Computed properties of H4CuO2Br2 (C2/m)

This crystal was derived from H4FeO2Br2 (C2/m; itself a constructed crystal) by replacing Fe by Cu.

Method
The geometry is from PBEsol (our DFT code, 420 eV cutoff) under symmetry constraints. Single-point runs followed with PBEsol+U (VASP; U = 3.7 eV on Cr d, U = 4 eV on Fe d, U = 6.4 eV on Ni d, U = 7 eV on Cu d, U = 7.5 eV on Zn d).

Computing times, on virtual CPUs of a shared AMD EPYC server
Method | k-points | One run
PBEsol (our DFT code) | 5×5×8 | 63 s on 1 CPU
PBEsol+U (VASP) | 5×5×8 | not given
PBEsol+DMFT (w2dynamics) | 10×6×6 | not given
One run is the wall time to compute the 9-atom cell from scratch, at fixed geometry with those k-points, plus any analysis of its bands, orbitals and charges, which differs between methods. DMFT's k-points and times are for primitive cells, which can have fewer atoms, and one run covers its bands and all the iterations of its loop.

The cell's proportions changed by 42% as it relaxed. A machine-learned potential finds that this structure, once disturbed, distorts and gains at least 8 meV per atom. The formation energy's elemental references include the Br2 molecule. Bulk H4CuO2Br2 was computed with parallel spins. At its relaxed geometry under PBEsol, the lower of two antiparallel starts ends about 25 meV per magnetic atom lower, so the moment, gap and stability given are not the ground state's.

Structure
The crystal is monoclinic (C2/m). Its primitive cell in extended XYZ format, in Å:
9
Lattice="4.7102 -4.1435 -0.4309 4.7102 4.1435 -0.4309 -1.5183 0 3.6268" pbc="T T T"
H 5.369 -1.663 0.044
H 2.533 1.663 2.721
H 2.533 -1.663 2.721
H 5.369 1.663 0.044
O 4.71 -2.234 -0.431
O 4.71 2.234 -0.431
Cu 0 0 0
Br 1.134 0 2.157
Br 6.768 0 0.608

Properties
Method | Band gap (eV) | Formation energy (eV/atom) | Spin moment per atom (μB) | Volume per atom (Å³)
PBEsol | 0.10 | −0.821 | 0.11 | 15.13
PBEsol+U | 1.46 | n/a | 0.11 | n/a

The PBEsol gap is so narrow that the bands may be crossed or inverted. Local-orbital LDA+U in the program SIESTA has no result, as its relaxation didn't settle in 14 steps. r2SCAN in our DFT code has no result, as it relaxes the crystal to another structure. Dynamical mean-field theory (PBEsol+DMFT in w2dynamics; U = 9.4 eV and J = 0.98 eV on Cu d; a static U of 3 eV on Br p and 8 eV on O p) describes the paramagnet at 600 K. Such results depend on U and J, and a gap is typically 0.6 eV off. The paramagnet is an insulator, whose states are 42% Cu d just below the gap and 87% just above. It has a gap of about 3.0 eV and unscreened d moments of up to 0.9 μB.

Stability
At 0 K, PBEsol finds it unstable in this magnetic order.